Relaxed point defects in Cs2Ga2As2O (C2/m)

Each is one defect in a periodic cell, named by the atoms that it adds and removes. Nearby atoms may have rearranged, and its site needn't be the most stable one. Unless it was free, the lattice is the bulk crystal's, which may come from another functional.

Cs in place of one O atom (As16Cs17Ga16O7, charge -1), loosely relaxed in r2SCAN+rVV10:
56
Lattice="4.3032 -8.17 -7.2547 -4.3032 -8.17 7.2547 -12.2896 0 0.0378" pbc="T T T"
Ga -6.197 -8.045 -7.016
As 0.775 -8.178 -5.786
Cs -8.616 -6.231 -4.965
Cs -2.545 -8.249 -4.901
Cs -7.885 -10.173 -3.513
Cs 0.648 -6.232 -2.54
Cs -5.56 -4.184 -2.492
Cs 0.669 -10.187 -2.356
Cs -5.562 -12.275 -2.276
Cs -5.441 -8.068 -2.207
As -2.841 -2.179 -1.87
As -2.868 -13.987 -1.796
As -2.707 -6.269 -1.677
As -8.823 -4.117 -1.659
As -2.654 -10.17 -1.549
As -8.876 -12.283 -1.354
As -8.833 -8.08 -1.321
Ga -1.902 -4.217 -0.694
Ga -7.991 -2.013 -0.484
Ga -1.844 -12.215 -0.383
O 0.009 -4.253 -0.408
Ga -7.978 -14.367 -0.304
Ga -1.832 -8.17 -0.342
Ga -7.984 -6.008 -0.266
Ga -8.026 -10.202 -0.156
O -6.148 -2.08 -0.094
O -6.134 -14.25 0.015
O -6.146 -10.174 0.048
O -12.295 -12.3 0.08
O -12.291 -8.148 0.106
O -6.128 -6.071 0.069
Ga -4.287 -2.016 0.191
Ga -4.291 -14.292 0.339
Ga -10.471 -4.116 0.258
Ga -4.292 -10.201 0.431
Ga -4.269 -6.067 0.396
Ga -10.465 -12.294 0.572
Ga -10.471 -8.099 0.574
Cs -0.687 -1.823 0.734
As -3.348 -4.013 1.449
As -9.57 -2.118 1.494
As -3.438 -12.26 1.583
As -3.469 -8.123 1.599
As -9.493 -14.297 1.719
As -9.66 -10.187 1.733
As -9.646 -6.006 1.68
Cs -6.737 -12.278 2.433
Cs -6.782 -8.077 2.439
Cs -12.948 -6.028 2.404
Cs -6.674 -3.962 2.363
Cs -12.928 -10.196 2.458
Cs -3.649 -10.12 4.703
Cs -9.722 -8.133 4.815
Cs -3.649 -6.021 4.794
As -12.968 -8.106 5.532
Ga -6.171 -7.846 6.445

Cs in place of one O atom (As16Cs17Ga16O7, charge +2, atomic moments summing to 0.4 μB), relaxed in r2SCAN+rVV10:
56
Lattice="4.3032 -8.17 -7.2547 -4.3032 -8.17 7.2547 -12.2896 0 0.0378" pbc="T T T"
Ga -5.222 -8.197 -6.348
As 0.942 -8.183 -5.752
Cs -2.261 -8.178 -4.617
Cs -8.557 -10.403 -4.46
Cs -8.572 -5.944 -4.479
Cs -5.608 -12.213 -2.404
Cs -5.594 -4.161 -2.385
Cs 0.65 -10.207 -2.347
Cs -5.434 -8.187 -2.295
Cs 0.655 -6.177 -2.349
As -2.902 -14.161 -1.81
As -2.882 -2.18 -1.803
As -2.651 -10.288 -1.553
As -8.874 -12.341 -1.543
As -8.792 -8.185 -1.523
As -2.637 -6.071 -1.544
As -8.866 -4.029 -1.543
Ga -1.828 -12.356 -0.373
Ga -7.994 -10.272 -0.352
Ga -1.85 -8.186 -0.381
Ga -1.818 -3.996 -0.363
Ga -7.955 -14.279 -0.321
Ga -7.99 -6.099 -0.349
Ga -7.949 -2.088 -0.323
O -6.148 -14.347 0.043
O -0.005 -12.66 -0.01
O -6.148 -10.285 0.013
O -0.003 -8.183 -0.001
O -6.144 -6.081 0.018
O -12.285 -3.696 0.039
O -6.141 -2.021 0.031
Cs -12.279 -0.024 0.051
Ga -4.333 -14.281 0.364
Ga -10.473 -12.368 0.398
Ga -4.303 -10.265 0.382
Ga -10.446 -8.181 0.415
Ga -4.298 -6.094 0.386
Ga -10.464 -4.002 0.407
Ga -4.326 -2.082 0.364
As -3.424 -12.332 1.577
As -9.656 -10.294 1.577
As -3.504 -8.181 1.559
As -9.644 -6.076 1.583
As -3.416 -4.027 1.581
As -9.414 -14.184 1.843
As -9.391 -2.199 1.851
Cs -6.858 -8.175 2.327
Cs -6.696 -12.207 2.421
Cs -12.949 -10.184 2.383
Cs -12.944 -6.164 2.386
Cs -6.682 -4.153 2.437
Cs -3.723 -10.418 4.506
Cs -3.737 -5.972 4.504
Cs -10.019 -8.188 4.656
As -13.209 -8.182 5.789
Ga -7.039 -8.165 6.384

Cs in place of one As atom (As15Cs17Ga16O8, charge +2), loosely relaxed in r2SCAN+rVV10:
56
Lattice="4.3032 -8.17 -7.2547 -4.3032 -8.17 7.2547 -12.2896 0 0.0378" pbc="T T T"
O -7.97 -8.168 -7.198
Ga -6.123 -8.168 -6.83
As 0.899 -8.167 -5.633
Cs -8.631 -10.333 -5.065
Cs -8.633 -5.996 -5.061
Cs -2.398 -8.161 -4.933
Cs 0.552 -10.402 -2.544
Cs -5.1 -8.169 -2.539
Cs 0.618 -5.949 -2.516
Cs -5.481 -12.306 -2.431
Cs -5.471 -4.052 -2.423
Cs -8.478 -8.165 -1.986
As -8.829 -12.3 -1.6
As -8.807 -4.023 -1.604
As -2.682 -14.299 -1.548
As -2.647 -10.174 -1.516
As -2.616 -6.182 -1.515
As -2.672 -2.047 -1.547
Ga -1.86 -12.217 -0.382
Ga -1.844 -4.128 -0.385
Ga -7.975 -14.344 -0.326
Ga -7.962 -1.988 -0.326
O -6.183 -10.129 -0.223
Ga -1.951 -8.183 -0.164
O -6.167 -6.218 -0.235
O -6.142 -14.284 0.046
O -0.007 -12.262 -0.021
Ga -7.874 -10.791 -0.021
Ga -10.891 -8.215 0.024
Ga -7.854 -5.542 -0.035
O 0.011 -4.064 -0.036
O -6.129 -2.043 0.042
Ga -4.293 -14.276 0.406
Ga -10.465 -12.262 0.405
Ga -4.363 -10.188 0.38
Ga -4.348 -6.153 0.373
Ga -10.448 -4.065 0.397
Ga -4.283 -2.06 0.407
O -12.603 -8.185 0.734
As -9.567 -10.213 1.531
As -9.565 -6.142 1.482
As -9.606 -14.287 1.613
As -3.502 -12.205 1.58
As -3.492 -4.137 1.573
As -9.592 -2.046 1.612
As -3.663 -8.171 1.656
Cs -6.91 -8.164 2.486
Cs -12.9 -6.065 2.538
Cs -12.901 -10.272 2.556
Cs -6.689 -12.425 2.7
Cs -6.685 -3.924 2.701
Cs -3.676 -10.167 4.864
Cs -9.815 -8.182 4.871
Cs -3.679 -6.183 4.866
As -13.124 -8.167 5.705
Ga -6.13 -8.172 6.875

Cs in place of one As atom (As15Cs17Ga16O8, charge +4), relaxed in r2SCAN+rVV10:
56
Lattice="4.3032 -8.17 -7.2547 -4.3032 -8.17 7.2547 -12.2896 0 0.0378" pbc="T T T"
Ga -6.147 -8.167 -6.882
As 0.889 -8.169 -5.616
Cs -8.638 -10.332 -5.099
Cs -8.639 -5.997 -5.102
Cs -2.431 -8.162 -4.846
Cs -5.463 -12.332 -2.443
Cs 0.511 -10.336 -2.417
Cs -5.311 -8.177 -2.45
Cs 0.496 -6.013 -2.437
Cs -5.468 -4.023 -2.445
Cs -8.822 -8.165 -2.092
As -2.705 -14.318 -1.562
As -8.822 -12.311 -1.613
As -2.696 -10.187 -1.581
As -2.695 -6.156 -1.573
As -8.821 -4.047 -1.619
As -2.706 -2.027 -1.563
Ga -1.899 -12.245 -0.428
Ga -1.875 -8.175 -0.354
Ga -1.898 -4.096 -0.422
Ga -7.95 -14.396 -0.319
Ga -7.951 -1.955 -0.324
O -0.033 -12.248 -0.077
Ga -7.804 -10.79 -0.125
O -6.149 -10.097 -0.086
O -6.148 -6.242 -0.072
Ga -7.806 -5.556 -0.119
O -0.031 -4.093 -0.082
O -12.263 -8.162 0.002
O -6.137 -2.064 0.037
O -6.139 -14.272 0.05
Ga -10.509 -12.341 0.319
Ga -10.508 -3.999 0.317
Ga -4.294 -14.295 0.416
Ga -4.282 -10.201 0.39
Ga -4.28 -6.133 0.396
Ga -4.295 -2.039 0.414
Ga -10.635 -8.165 0.782
As -9.603 -10.229 1.443
As -9.603 -6.104 1.45
As -9.608 -14.278 1.586
As -3.484 -12.225 1.579
As -3.47 -8.168 1.603
As -3.489 -4.105 1.583
As -9.606 -2.062 1.58
Cs -12.971 -10.264 2.468
Cs -6.775 -8.163 2.451
Cs -12.976 -6.061 2.463
Cs -6.707 -12.38 2.648
Cs -6.701 -3.943 2.644
Cs -3.712 -10.159 4.806
Cs -3.715 -6.199 4.803
Cs -9.788 -8.179 4.898
As -13.125 -8.173 5.661
Ga -6.146 -8.173 6.872
O -4.298 -8.171 7.243

Cs in place of one As atom (As15Cs17Ga16O8, charge -2), loosely relaxed in r2SCAN+rVV10:
56
Lattice="4.3032 -8.17 -7.2547 -4.3032 -8.17 7.2547 -12.2896 0 0.0378" pbc="T T T"
Ga -6.082 -8.15 -6.847
As 0.843 -8.159 -5.67
Cs -8.495 -5.8 -5.103
Cs -2.512 -8.161 -4.938
Cs -9.002 -8.308 -2.852
Cs 0.434 -10.353 -2.431
Cs 0.557 -6.072 -2.371
Cs -5.547 -12.19 -2.33
Cs -5.478 -8.201 -2.301
Cs -5.536 -4.177 -2.316
As -8.829 -12.148 -1.563
As -2.739 -6.203 -1.569
As -8.808 -4.066 -1.614
As -2.656 -2.062 -1.55
As -2.654 -14.263 -1.548
As -2.765 -10.181 -1.516
Ga -8.008 -14.211 -0.44
Ga -1.842 -12.18 -0.37
Ga -7.884 -6.464 -0.419
Ga -1.843 -4.194 -0.446
Ga -7.999 -2.064 -0.445
Ga -7.892 -9.861 -0.263
Ga -1.937 -8.18 -0.258
O 0.038 -4.2 -0.159
O 0.026 -12.159 -0.07
O -6.14 -14.27 -0.016
O -6.137 -2.029 0.005
O -12.262 -16.317 0.052
Ga -10.536 -8.245 0.154
O -6.092 -6.056 0.233
O -6.083 -10.319 0.293
O -0.205 -8.181 0.289
Ga -10.337 -4.234 0.346
Ga -4.308 -14.256 0.394
Ga -10.36 -12.072 0.422
Ga -4.303 -2.066 0.387
Ga -4.285 -6.148 0.503
Ga -4.279 -10.205 0.559
As -9.583 -14.25 1.565
As -9.624 -6.186 1.639
As -3.427 -4.095 1.597
As -9.592 -2.064 1.559
As -3.417 -12.268 1.653
As -3.492 -8.153 1.734
As -9.659 -10.175 1.793
Cs -12.818 -2.369 1.946
Cs -6.833 -4.118 2.346
Cs -6.808 -12.236 2.388
Cs -12.94 -10.132 2.504
Cs -6.822 -8.134 2.518
Cs -12.905 -6.168 2.479
Cs -3.639 -10.208 4.876
Cs -9.8 -8.162 4.873
Cs -3.613 -6.103 4.903
As -13.095 -8.141 5.679
Ga -6.121 -8.153 6.875

Cs in place of one As atom (As15Cs17Ga16O8, charge +3, atomic moments summing to 0.5 μB), loosely relaxed in r2SCAN+rVV10:
56
Lattice="4.3032 -8.17 -7.2547 -4.3032 -8.17 7.2547 -12.2896 0 0.0378" pbc="T T T"
Ga -6.153 -8.172 -6.88
As 0.861 -8.172 -5.648
Cs -8.648 -6.048 -5.052
Cs -8.65 -10.283 -5.044
Cs -2.447 -8.163 -4.892
Cs -5.473 -12.324 -2.463
Cs -5.298 -8.181 -2.505
Cs -5.478 -4.033 -2.476
Cs 0.561 -10.297 -2.397
Cs 0.547 -6.046 -2.42
Cs -8.793 -8.151 -1.765
As -2.702 -14.316 -1.581
As -8.831 -12.306 -1.627
As -2.683 -10.19 -1.596
As -2.687 -6.152 -1.596
As -8.831 -4.05 -1.634
As -2.699 -2.036 -1.582
Ga -7.976 -14.38 -0.352
Ga -1.883 -12.247 -0.428
Ga -1.82 -8.17 -0.405
Ga -1.881 -4.099 -0.423
Ga -7.977 -1.973 -0.355
O 0.089 -8.164 -0.273
O -6.144 -10.092 -0.159
O -6.146 -6.249 -0.163
Ga -7.79 -10.853 -0.068
Ga -7.785 -5.472 -0.052
O -6.156 -14.27 0.018
O -0.027 -12.259 -0.044
O -0.025 -4.088 -0.047
O -6.155 -2.071 0.005
Ga -4.31 -14.298 0.38
Ga -10.491 -12.311 0.354
Ga -4.286 -10.193 0.355
Ga -4.289 -6.143 0.353
Ga -10.49 -4.028 0.354
Ga -4.311 -2.044 0.376
Ga -10.859 -8.154 1.052
As -9.548 -10.238 1.475
As -9.54 -6.083 1.497
As -9.613 -14.29 1.578
As -3.501 -12.235 1.551
As -3.441 -8.165 1.569
As -3.504 -4.101 1.553
As -9.61 -2.051 1.578
Cs -6.757 -8.164 2.428
Cs -12.993 -10.333 2.489
Cs -12.992 -5.99 2.502
Cs -6.688 -12.417 2.67
Cs -6.682 -3.905 2.687
Cs -3.711 -10.173 4.821
Cs -9.813 -8.184 4.832
Cs -3.712 -6.184 4.822
As -13.144 -8.176 5.654
Ga -6.158 -8.177 6.855
O -4.312 -8.175 7.242

Cs in place of one As atom (As15Cs17Ga16O8, charge +1, atomic moments summing to 0.5 μB), relaxed in r2SCAN+rVV10:
56
Lattice="4.3032 -8.17 -7.2547 -4.3032 -8.17 7.2547 -12.2896 0 0.0378" pbc="T T T"
O -7.975 -8.195 -7.19
Ga -6.117 -8.212 -6.835
As 0.876 -8.207 -5.643
Cs -8.628 -6.051 -5.072
Cs -8.611 -10.324 -5.029
Cs -2.406 -8.197 -5.008
Cs -5.1 -8.26 -2.618
Cs 0.586 -5.947 -2.569
Cs 0.616 -10.336 -2.479
Cs -5.5 -4.086 -2.45
Cs -5.487 -12.314 -2.417
Cs -8.356 -7.804 -1.755
As -8.839 -4.087 -1.657
As -8.83 -12.309 -1.596
As -2.674 -2.059 -1.581
As -2.677 -14.321 -1.527
As -2.632 -10.154 -1.452
As -2.636 -6.208 -1.546
Ga -1.864 -12.232 -0.361
O -6.17 -6.372 -0.383
Ga -1.86 -4.143 -0.404
Ga -7.976 -2.081 -0.405
Ga -7.978 -14.362 -0.35
O -6.168 -10.145 -0.19
Ga -7.886 -10.749 -0.063
Ga -1.955 -8.152 -0.124
O -6.128 -1.951 -0.091
O -6.143 -14.29 0.036
O -0.01 -12.289 -0.013
O -0.01 -4.074 -0.045
Ga -10.893 -8.099 0.075
Ga -7.604 -5.243 0.206
Ga -4.414 -6.2 0.309
Ga -4.297 -14.311 0.413
Ga -10.463 -12.269 0.414
Ga -4.359 -10.182 0.43
Ga -10.449 -4.144 0.361
Ga -4.313 -2.072 0.357
O -12.619 -8.158 0.779
As -9.586 -10.196 1.501
As -9.592 -6.172 1.495
As -3.557 -4.159 1.507
As -9.604 -14.306 1.594
As -3.512 -12.236 1.585
As -9.572 -2.107 1.561
As -3.678 -8.15 1.687
Cs -6.928 -8.125 2.447
Cs -12.904 -10.274 2.569
Cs -12.922 -6.044 2.56
Cs -6.713 -12.43 2.677
Cs -6.605 -3.859 2.938
Cs -9.841 -8.179 4.826
Cs -3.672 -10.178 4.854
Cs -3.685 -6.191 4.876
As -13.14 -8.175 5.696
Ga -6.134 -8.212 6.88

Cs in place of one As atom (As15Cs17Ga16O8, charge -1, atomic moments summing to 0.5 μB), relaxed in r2SCAN+rVV10:
56
Lattice="4.3032 -8.17 -7.2547 -4.3032 -8.17 7.2547 -12.2896 0 0.0378" pbc="T T T"
Ga -6.076 -8.154 -6.859
As 0.845 -8.158 -5.69
Cs -2.519 -8.163 -4.965
Cs -9.006 -8.252 -2.862
Cs 0.407 -10.352 -2.503
Cs 0.496 -6.05 -2.452
Cs -5.527 -12.202 -2.351
Cs -5.485 -8.193 -2.316
Cs -5.507 -4.157 -2.334
As -8.807 -12.044 -1.556
As -2.751 -6.213 -1.565
As -8.773 -4.237 -1.58
As -2.637 -14.245 -1.544
As -2.777 -10.161 -1.535
As -2.636 -2.078 -1.547
Ga -7.99 -14.184 -0.438
Ga -1.845 -12.142 -0.387
Ga -1.844 -4.215 -0.435
Ga -7.978 -2.119 -0.444
Ga -7.925 -9.829 -0.176
Ga -1.947 -8.184 -0.248
Ga -7.908 -6.51 -0.249
O 0.027 -12.109 -0.081
O 0.038 -4.232 -0.141
O -12.252 -16.322 0.037
O -6.131 -14.245 -0.022
O -6.125 -2.061 -0.01
Ga -10.606 -8.233 0.117
O -6.113 -10.283 0.243
O -6.105 -6.074 0.209
Ga -4.296 -14.235 0.39
Ga -10.376 -12.038 0.406
O -0.232 -8.18 0.355
Ga -10.358 -4.278 0.358
Ga -4.289 -2.082 0.384
Ga -4.303 -10.18 0.534
Ga -4.294 -6.166 0.501
As -9.589 -14.226 1.534
As -9.594 -2.094 1.525
As -3.427 -12.228 1.632
As -3.43 -4.116 1.595
As -3.499 -8.163 1.745
As -9.622 -6.231 1.659
As -9.635 -10.126 1.763
Cs -12.834 -2.347 1.946
Cs -12.825 -13.989 2.063
Cs -6.796 -12.233 2.393
Cs -6.817 -4.112 2.369
Cs -12.916 -10.146 2.53
Cs -12.899 -6.166 2.502
Cs -6.786 -8.144 2.622
Cs -3.592 -10.249 4.911
Cs -9.784 -8.164 4.917
Cs -3.583 -6.085 4.92
As -13.084 -8.153 5.683
Ga -6.112 -8.156 6.86

Ga in place of one O atom (As16Cs16Ga17O7, charge +1), relaxed in r2SCAN+rVV10:
56
Lattice="4.3032 -8.17 -7.2547 -4.3032 -8.17 7.2547 -12.2896 0 0.0378" pbc="T T T"
Ga -5.77 -8.165 -6.416
As 0.936 -8.166 -5.772
Cs -2.366 -8.165 -4.791
Cs -8.581 -10.348 -4.586
Cs -8.573 -5.979 -4.591
Cs -5.577 -12.224 -2.387
Cs 0.655 -10.198 -2.357
Cs 0.659 -6.166 -2.374
Cs -5.567 -4.136 -2.386
Cs -5.458 -8.181 -2.326
As -2.851 -14.193 -1.756
As -2.855 -2.153 -1.759
As -2.651 -10.248 -1.567
As -2.648 -6.1 -1.57
As -8.849 -12.299 -1.522
As -8.802 -8.17 -1.537
As -8.851 -4.046 -1.53
Ga -1.833 -12.314 -0.382
Ga -1.841 -8.176 -0.383
Ga -1.832 -4.034 -0.389
Ga -7.978 -14.291 -0.304
Ga -7.991 -10.233 -0.341
Ga -7.989 -6.108 -0.344
Ga -7.982 -2.057 -0.308
O -6.142 -14.347 0.021
O -12.288 -12.456 0.041
O -6.144 -10.241 0.019
O -12.286 -8.169 0.038
O -6.142 -6.098 0.02
O 0 -3.883 -0.002
O -6.144 -1.993 0.016
Ga -4.305 -14.28 0.345
Ga -4.308 -2.051 0.344
Ga -10.456 -12.304 0.428
Ga -4.298 -10.235 0.382
Ga -10.442 -8.163 0.422
Ga -4.295 -6.103 0.38
Ga -10.455 -4.027 0.421
As -3.435 -12.294 1.573
As -9.637 -10.24 1.61
As -3.487 -8.169 1.57
As -9.633 -6.09 1.607
As -3.435 -4.04 1.565
As -9.433 -14.185 1.798
As -9.434 -2.149 1.793
Cs -6.719 -12.203 2.425
Cs -12.944 -10.174 2.413
Cs -6.828 -8.159 2.364
Cs -12.938 -6.14 2.396
Cs -6.709 -4.117 2.426
Cs -3.714 -10.362 4.629
Cs -3.706 -5.992 4.624
Cs -9.92 -8.174 4.829
As -13.23 -8.173 5.81
Ga -6.516 -8.174 6.456
Ga -16.59 -8.17 7.29

Ga in place of one O atom (As16Cs16Ga17O7, charge +3), loosely relaxed in r2SCAN+rVV10:
56
Lattice="4.3032 -8.17 -7.2547 -4.3032 -8.17 7.2547 -12.2896 0 0.0378" pbc="T T T"
Ga -5.866 -8.284 -6.793
As 0.825 -8.181 -5.591
Cs -2.463 -8.149 -4.76
Cs -8.631 -6.086 -4.742
Cs -8.557 -10.298 -4.245
Cs 0.676 -6.158 -2.416
Cs -5.511 -4.08 -2.413
Cs -5.526 -12.253 -2.347
Cs 0.625 -10.215 -2.294
Cs -5.483 -8.121 -2.311
As -2.705 -14.255 -1.651
As -2.602 -2.036 -1.66
As -2.681 -10.2 -1.573
As -2.612 -6.047 -1.559
As -8.844 -4.036 -1.577
As -8.829 -12.302 -1.492
As -8.81 -8.136 -1.5
Ga -7.995 -14.348 -0.361
Ga -1.833 -12.234 -0.377
Ga -1.829 -8.147 -0.371
Ga -7.932 -2.078 -0.364
Ga -7.981 -10.211 -0.336
Ga -7.989 -6.069 -0.349
Ga -1.879 -4.049 -0.324
Ga -0.192 -1.486 -0.131
O -6.161 -14.396 0.015
O -0.004 -12.319 -0.009
O -6.144 -10.219 0.017
O -12.286 -8.144 0.045
O -6.145 -6.019 0.028
O -0.004 -3.409 0.007
O -6.092 -2.029 -0.022
Ga -4.351 -14.275 0.394
Ga -10.458 -12.273 0.417
Ga -4.312 -10.19 0.366
Ga -10.446 -8.137 0.423
Ga -4.308 -6.076 0.389
Ga -10.381 -3.977 0.413
Ga -4.306 -2.067 0.467
As -3.465 -12.286 1.527
As -3.475 -8.121 1.544
As -9.653 -14.359 1.619
As -9.604 -10.218 1.602
As -9.674 -6.045 1.596
As -3.413 -4.043 1.633
As -9.501 -2.082 1.735
Cs -12.876 -10.194 2.317
Cs -6.817 -8.121 2.334
Cs -6.811 -12.274 2.351
Cs -12.945 -6.172 2.517
Cs -6.727 -4.104 2.478
Cs -3.581 -10.345 4.243
Cs -9.843 -8.182 4.795
Cs -3.645 -6.149 4.841
As -13.12 -8.247 5.663
Ga -6.632 -8.091 6.812

Ga in place of one O atom (As16Cs16Ga17O7, charge -1), loosely relaxed in r2SCAN+rVV10:
56
Lattice="4.3032 -8.17 -7.2547 -4.3032 -8.17 7.2547 -12.2896 0 0.0378" pbc="T T T"
Ga -6.165 -8.232 -6.555
As 1.104 -8.222 -5.838
Cs -2.293 -8.216 -4.78
Cs -8.615 -6.013 -4.644
Cs -8.313 -10.393 -4.097
Cs -5.604 -12.217 -2.382
Cs -5.564 -4.26 -2.448
Cs 0.669 -10.23 -2.312
Cs -5.462 -8.227 -2.33
Cs 0.604 -6.094 -2.299
As -2.924 -14.101 -1.861
As -2.651 -10.292 -1.566
As -2.687 -6.188 -1.646
As -8.784 -8.151 -1.456
As -8.795 -4.044 -1.518
As -8.836 -12.388 -1.419
Ga -1.883 -8.154 -0.467
Ga -1.848 -12.326 -0.404
Ga -7.978 -14.421 -0.252
Ga -8.002 -10.267 -0.294
Ga -7.933 -6.074 -0.304
Ga -7.966 -2.026 -0.305
O -6.147 -10.266 0.04
O -0.008 -8.2 -0.028
O -12.192 -4.144 -0.039
Ga -1.451 -3.04 0.002
O -6.128 -1.93 0.041
O -6.118 -14.456 0.055
O -12.3 -12.41 0.059
O -6.085 -6.047 0.063
Ga -4.272 -2.027 0.233
Ga -4.248 -14.358 0.299
Ga -4.172 -6.03 0.315
Ga -0.573 -0.665 0.27
Ga -4.287 -10.235 0.396
Ga -10.463 -8.151 0.441
Ga -10.394 -4.014 0.446
Ga -10.462 -12.364 0.493
As -3.464 -12.335 1.547
As -9.662 -10.248 1.621
As -3.468 -8.16 1.565
As -9.611 -6.095 1.633
As -3.35 -3.912 1.551
As -9.544 -14.347 1.759
As -9.451 -2.095 1.751
Cs -12.994 -6.064 2.207
Cs -6.803 -8.156 2.305
Cs -6.765 -12.331 2.401
Cs -12.969 -10.179 2.362
Cs -6.653 -4.07 2.367
Cs -3.698 -10.326 4.634
Cs -9.995 -8.169 4.757
Cs -3.68 -6.13 4.796
As -7.297 -10.36 5.315
As -13.254 -8.212 5.809
Ga -6.513 -8.131 6.025

Ga in place of one O atom (As16Cs16Ga17O7, charge -3), loosely relaxed in r2SCAN+rVV10:
56
Lattice="4.3032 -8.17 -7.2547 -4.3032 -8.17 7.2547 -12.2896 0 0.0378" pbc="T T T"
Ga -6.04 -8.269 -6.582
As 0.602 -8.164 -5.595
Cs -8.7 -6.246 -4.944
Cs -2.636 -8.182 -4.799
Cs -8.445 -10.125 -4.233
Cs 0.625 -10.181 -2.374
Cs 0.59 -6.114 -2.372
Cs -5.549 -4.178 -2.405
Cs -5.58 -12.242 -2.345
Cs -5.506 -8.18 -2.337
As -2.968 -2.061 -1.787
As -2.869 -14.232 -1.736
As -2.719 -6.18 -1.663
As -2.668 -10.244 -1.589
As -8.87 -12.286 -1.514
As -8.794 -8.103 -1.466
As -8.813 -4.112 -1.543
Ga -1.886 -12.324 -0.475
Ga -1.876 -8.118 -0.475
Ga -8.029 -14.328 -0.312
Ga -8.002 -10.22 -0.32
Ga -7.918 -6.07 -0.266
Ga -7.992 -2.097 -0.3
Ga -0.103 -0.87 -0.219
O -6.19 -14.229 -0.027
O -0.033 -12.332 -0.034
O -6.146 -10.212 0.033
O -0.002 -8.189 -0.033
O -12.189 -4.37 -0.01
Ga -1.296 -3.04 -0.038
O -6.069 -6.058 0.091
O -6.177 -2.157 0.074
Ga -4.153 -5.982 0.343
Ga -4.324 -2.044 0.345
Ga -4.37 -14.352 0.364
Ga -10.474 -12.29 0.432
Ga -4.282 -10.21 0.377
Ga -10.45 -8.117 0.441
Ga -10.413 -4.069 0.44
As -3.468 -12.328 1.488
As -3.445 -8.146 1.547
As -9.648 -10.211 1.606
As -3.311 -3.938 1.617
As -9.543 -14.189 1.726
As -9.573 -6.124 1.679
As -9.43 -2.22 1.785
Cs -12.921 -10.225 2.265
Cs -12.972 -6.062 2.295
Cs -6.742 -12.25 2.478
Cs -6.741 -8.163 2.451
Cs -6.609 -4.118 2.475
Cs -3.52 -10.501 4.301
Cs -9.888 -8.165 4.802
Cs -3.662 -6.253 4.904
As -13.119 -8.219 5.802
Ga -6.493 -8.134 6.652

Ga in place of one O atom (As16Cs16Ga17O7, charge +2, atomic moments summing to 0.6 μB), relaxed in r2SCAN+rVV10:
56
Lattice="4.3032 -8.17 -7.2547 -4.3032 -8.17 7.2547 -12.2896 0 0.0378" pbc="T T T"
Ga -5.806 -8.285 -6.838
As 0.762 -8.23 -5.585
Cs -8.642 -6.147 -4.816
Cs -2.493 -8.152 -4.747
Cs -8.599 -10.308 -4.241
Cs 0.671 -6.182 -2.454
Cs -5.575 -4.124 -2.46
Cs -5.484 -12.294 -2.311
Cs 0.62 -10.22 -2.279
Cs -5.466 -8.125 -2.289
As -2.818 -2.086 -1.723
As -2.675 -14.363 -1.561
As -2.678 -10.216 -1.556
As -8.892 -4.03 -1.598
As -8.821 -12.303 -1.5
As -8.804 -8.123 -1.496
As -2.589 -6.018 -1.545
Ga -7.964 -14.346 -0.372
Ga -1.838 -12.287 -0.376
Ga -1.839 -8.133 -0.382
Ga -7.998 -6.041 -0.351
Ga -1.876 -3.926 -0.37
Ga -7.952 -2.083 -0.38
Ga -7.981 -10.212 -0.342
O -6.144 -14.351 0.024
O 0.001 -12.314 -0.004
O -6.145 -10.215 0.023
O -12.292 -8.142 0.044
O -6.148 -6.007 0.023
O -0.002 -3.257 0
O -6.139 -2.102 -0.017
Ga -12.287 -1.296 0.035
Ga -4.324 -14.34 0.421
Ga -10.453 -12.283 0.418
Ga -4.307 -10.206 0.382
Ga -10.453 -8.126 0.424
Ga -4.297 -6.036 0.385
Ga -10.411 -3.923 0.402
Ga -4.338 -2.071 0.405
As -3.466 -12.296 1.545
As -3.49 -8.114 1.536
As -9.618 -14.363 1.601
As -9.612 -10.212 1.593
As -9.696 -6.011 1.581
As -3.403 -4.019 1.626
As -9.458 -2.095 1.763
Cs -12.909 -10.202 2.324
Cs -6.827 -8.107 2.329
Cs -6.809 -12.273 2.355
Cs -12.965 -6.157 2.485
Cs -6.7 -4.12 2.505
Cs -3.695 -10.316 4.28
Cs -9.802 -8.164 4.786
Cs -3.638 -6.161 4.853
As -13.053 -8.234 5.626
Ga -6.476 -8.277 6.881

Ga in place of one O atom (As16Cs16Ga17O7, charge -2, atomic moments summing to 0.4 μB), relaxed in r2SCAN+rVV10:
56
Lattice="4.3032 -8.17 -7.2547 -4.3032 -8.17 7.2547 -12.2896 0 0.0378" pbc="T T T"
Ga -6.005 -8.327 -6.708
As 0.733 -8.15 -5.734
Cs -2.537 -8.2 -4.777
Cs -8.7 -6.137 -4.785
Cs -8.221 -10.41 -4.083
Cs 0.628 -10.199 -2.392
Cs -5.492 -8.212 -2.355
Cs -5.512 -4.212 -2.439
Cs -5.593 -12.24 -2.344
Cs 0.572 -6.094 -2.335
As -2.884 -2.093 -1.829
As -2.893 -14.127 -1.746
As -2.714 -6.205 -1.677
As -2.684 -10.265 -1.57
As -8.805 -4.104 -1.598
As -8.922 -12.34 -1.461
As -8.809 -8.15 -1.482
Ga -1.893 -8.153 -0.474
Ga -1.893 -12.293 -0.399
Ga -7.936 -2.094 -0.386
Ga -8.034 -14.371 -0.318
Ga -8.028 -10.257 -0.306
Ga -7.923 -6.085 -0.326
O -6.114 -2.128 -0.065
O -6.201 -14.236 -0.02
O -0.053 -12.364 0.02
O -6.174 -10.243 0.035
O -0.016 -8.196 -0.031
O -6.077 -6.057 0.048
O -12.171 -4.22 -0.042
Ga -1.345 -2.995 0.042
Ga -4.156 -6.01 0.301
Ga -4.284 -2.016 0.28
Ga -0.296 -0.715 0.316
Ga -4.374 -14.303 0.363
Ga -4.311 -10.21 0.399
Ga -10.47 -8.155 0.431
Ga -10.373 -4.054 0.405
Ga -10.506 -12.345 0.481
As -3.495 -12.282 1.571
As -9.672 -10.246 1.62
As -3.477 -8.135 1.557
As -9.587 -6.116 1.623
As -3.296 -3.913 1.559
As -9.582 -14.347 1.69
As -9.357 -2.185 1.703
Cs -12.982 -6.084 2.211
Cs -12.96 -10.201 2.352
Cs -6.782 -8.159 2.382
Cs -6.583 -4.138 2.412
Cs -6.793 -12.289 2.458
Cs -3.648 -10.289 4.586
Cs -9.839 -8.157 4.765
Cs -3.698 -6.223 4.898
As -13.086 -8.225 5.692
Ga -6.498 -8.074 6.501
